Relaxed structures: Fm-3m Ar(100) on P212121 BaGeO3(001)

8 cells of Ar(100) on 4 of BaGeO3(001), with [01-1] along [110]; the film is strained by +1.1% and −3.3% in the plane and +2.2% along its normal. The learned potential PET-MAD placed the film on the substrate, for up to three pairs of terminations. DFT then relaxed up to 6 Å on each side of the interface, with the rest of the substrate held and the rest of the film rigid, and the same atoms of each slab alone.

The interface (Ar56Ba24Ge24O72), relaxed in r2SCAN+rVV10:
176
Lattice="4.5937 5.7 0 -9.1875 11.4001 0 0 0 50.4" pbc="T T F"
O -3.515 5.239 6.727
O 1.078 5.239 6.727
O -8.109 10.939 6.727
O -3.515 10.939 6.727
Ba -1.291 6.708 7.13
Ba 3.303 6.708 7.13
Ba -5.884 12.408 7.13
Ba -1.291 12.408 7.13
O 1.075 2.298 7.658
O -3.519 7.998 7.658
O 1.075 7.998 7.658
O -3.519 13.698 7.658
Ge 0.784 3.985 7.841
Ge -3.809 9.685 7.841
Ge 0.784 9.685 7.841
Ge -3.809 15.385 7.841
O -1.013 4.011 8.18
O -5.606 9.711 8.18
O -1.013 9.711 8.18
O -5.606 15.411 8.18
O -3.312 4.425 9.542
O 1.281 4.425 9.542
O -7.906 10.125 9.542
O -3.312 10.125 9.542
Ge -1.535 4.561 9.81
Ge 3.059 4.561 9.81
Ge -6.128 10.261 9.81
Ge -1.535 10.261 9.81
O -1.24 6.267 9.894
O 3.354 6.267 9.894
O -5.834 11.967 9.894
O -1.24 11.968 9.894
Ba 0.997 1.797 10.614
Ba -3.597 7.497 10.614
Ba 0.997 7.497 10.614
Ba -3.597 13.197 10.614
O -1.189 3.496 11.114
O -5.782 9.196 11.114
O -1.189 9.196 11.114
O -5.782 14.896 11.114
O -3.424 6.344 12.988
O 1.17 6.344 12.988
O -8.018 12.044 12.988
O -3.424 12.044 12.988
Ba -1.04 4.665 13.465
Ba 3.554 4.665 13.465
Ba -5.634 10.365 13.465
Ba -1.04 10.365 13.465
O 1.196 3.449 14.119
O -3.398 9.149 14.119
O 1.196 9.149 14.119
O -3.398 14.849 14.119
Ge -3.106 7.454 14.268
Ge 1.488 7.454 14.268
Ge -7.7 13.154 14.268
Ge -3.106 13.154 14.268
O -1.322 1.648 14.585
O -5.915 7.348 14.585
O -1.322 7.348 14.585
O -5.915 13.048 14.585
O -3.618 6.902 15.91
O 0.975 6.902 15.91
O -8.212 12.602 15.91
O -3.618 12.602 15.91
Ge -0.809 1.097 16.227
Ge -5.403 6.797 16.227
Ge -0.809 6.797 16.227
Ge -5.403 12.497 16.227
O -1.101 5.101 16.376
O 3.493 5.101 16.376
O -5.695 10.802 16.376
O -1.101 10.802 16.376
Ba 1.257 3.885 17.03
Ba -3.337 9.585 17.03
Ba 1.257 9.585 17.03
Ba -3.337 15.285 17.03
O -1.127 2.206 17.507
O -5.721 7.906 17.507
O -1.127 7.906 17.507
O -5.721 13.606 17.507
O -3.495 5.046 19.392
O 1.099 5.046 19.391
O -8.089 10.747 19.391
O -3.496 10.746 19.392
Ba -1.303 6.74 19.888
Ba 3.29 6.741 19.888
Ba -5.899 12.438 19.887
Ba -1.303 12.438 19.887
O 1.054 2.266 20.612
O -3.541 7.966 20.611
O 1.055 7.966 20.612
O -3.543 13.667 20.607
Ge 0.761 3.972 20.693
Ge -3.833 9.671 20.693
Ge 0.762 9.671 20.693
Ge -3.835 15.372 20.691
O -1.016 4.103 20.974
O -5.611 9.803 20.976
O -1.016 9.8 20.974
O -5.611 15.508 20.975
O -3.308 4.524 22.323
O 1.285 4.526 22.323
O -7.903 10.222 22.322
O -3.308 10.223 22.323
Ge -1.513 4.571 22.664
Ge 3.08 4.568 22.667
Ge -6.109 10.265 22.666
Ge -1.512 10.268 22.664
O -1.229 6.264 22.818
O 3.366 6.261 22.832
O -5.822 11.957 22.828
O -1.227 11.962 22.815
Ba 1.009 1.831 23.379
Ba -3.587 7.534 23.375
Ba 1.007 7.533 23.38
Ba -3.586 13.228 23.369
O -1.214 3.352 23.818
O -5.814 9.04 23.814
O -1.214 9.049 23.817
O -5.811 14.741 23.812
Ar -0.68 12.139 26.517
Ar -0.714 6.087 26.564
Ar 1.362 9.109 26.728
Ar -3.187 9.461 26.723
Ar -6.595 10.921 26.744
Ar 2.873 5.047 26.885
Ar 0.315 2.389 26.96
Ar -4.01 13.577 27.002
Ar -3.146 5.96 29.559
Ar -0.891 8.831 29.6
Ar -5.639 8.592 29.663
Ar 0.131 4.485 29.846
Ar 2.426 7.321 29.788
Ar -6.379 13.489 29.772
Ar -4.045 16.319 29.813
Ar -3.365 11.451 29.862
Ar 0.311 1.788 32.471
Ar -2.56 3.925 32.471
Ar 2.607 4.638 32.471
Ar -0.264 6.775 32.471
Ar -3.135 8.913 32.471
Ar -6.006 11.05 32.471
Ar -0.838 11.763 32.471
Ar -3.709 13.9 32.471
Ar 0.023 4.282 35.116
Ar -2.848 6.419 35.116
Ar 2.32 7.132 35.116
Ar -5.719 8.557 35.116
Ar -0.551 9.269 35.116
Ar -8.59 10.694 35.116
Ar -3.422 11.407 35.116
Ar -6.293 13.544 35.116
Ar 0.311 1.788 37.761
Ar -2.56 3.925 37.761
Ar 2.607 4.638 37.761
Ar -0.264 6.775 37.761
Ar -3.135 8.913 37.761
Ar -6.006 11.05 37.761
Ar -0.838 11.763 37.761
Ar -3.709 13.9 37.761
Ar 0.013 4.272 40.591
Ar -2.858 6.41 40.591
Ar 2.31 7.122 40.591
Ar -5.729 8.547 40.591
Ar -0.561 9.259 40.591
Ar -8.6 10.684 40.591
Ar -3.432 11.397 40.591
Ar -6.303 13.534 40.591
Ar 0.294 1.76 43.366
Ar -2.577 3.897 43.366
Ar 2.591 4.61 43.366
Ar -0.28 6.747 43.366
Ar -3.151 8.885 43.366
Ar -6.022 11.022 43.366
Ar -0.854 11.735 43.366
Ar -3.725 13.872 43.366

The strained slab of Fm-3m Ar(100) alone (Ar56), relaxed in r2SCAN+rVV10:
56
Lattice="4.5937 5.7 0 -9.1875 11.4001 0 0 0 30.24" pbc="T T F"
Ar 1.049 8.396 6.64
Ar -1.256 5.557 6.655
Ar -3.969 8.073 6.748
Ar -1.68 10.914 6.74
Ar -6.288 10.933 7.117
Ar -3.983 13.795 7.122
Ar 0.121 2.023 7.179
Ar 2.411 4.87 7.179
Ar -3.706 5.32 9.485
Ar -1.408 8.174 9.503
Ar -5.613 8.655 9.936
Ar -3.328 11.493 9.948
Ar -6.447 13.53 9.888
Ar -4.144 16.381 9.888
Ar -0.011 4.507 9.975
Ar 2.285 7.368 9.961
Ar 0.321 1.923 12.705
Ar -2.55 4.061 12.705
Ar 2.618 4.773 12.705
Ar -0.253 6.911 12.705
Ar -3.124 9.048 12.705
Ar -5.996 11.186 12.705
Ar -0.828 11.898 12.705
Ar -3.699 14.036 12.705
Ar 0.034 4.417 15.35
Ar -2.837 6.554 15.35
Ar 2.331 7.267 15.35
Ar -5.708 8.692 15.35
Ar -0.541 9.404 15.35
Ar -8.58 10.829 15.35
Ar -3.412 11.542 15.35
Ar -6.283 13.679 15.35
Ar 0.321 1.923 17.995
Ar -2.55 4.061 17.995
Ar 2.618 4.773 17.995
Ar -0.253 6.911 17.995
Ar -3.124 9.048 17.995
Ar -5.996 11.186 17.995
Ar -0.828 11.898 17.995
Ar -3.699 14.036 17.995
Ar 0.023 4.407 20.825
Ar -2.848 6.545 20.825
Ar 2.32 7.257 20.825
Ar -5.719 8.682 20.825
Ar -0.551 9.395 20.825
Ar -8.59 10.82 20.825
Ar -3.422 11.532 20.825
Ar -6.293 13.67 20.825
Ar 0.305 1.895 23.6
Ar -2.566 4.032 23.6
Ar 2.602 4.745 23.6
Ar -0.27 6.883 23.6
Ar -3.141 9.02 23.6
Ar -6.012 11.158 23.6
Ar -0.844 11.87 23.6
Ar -3.715 14.008 23.6
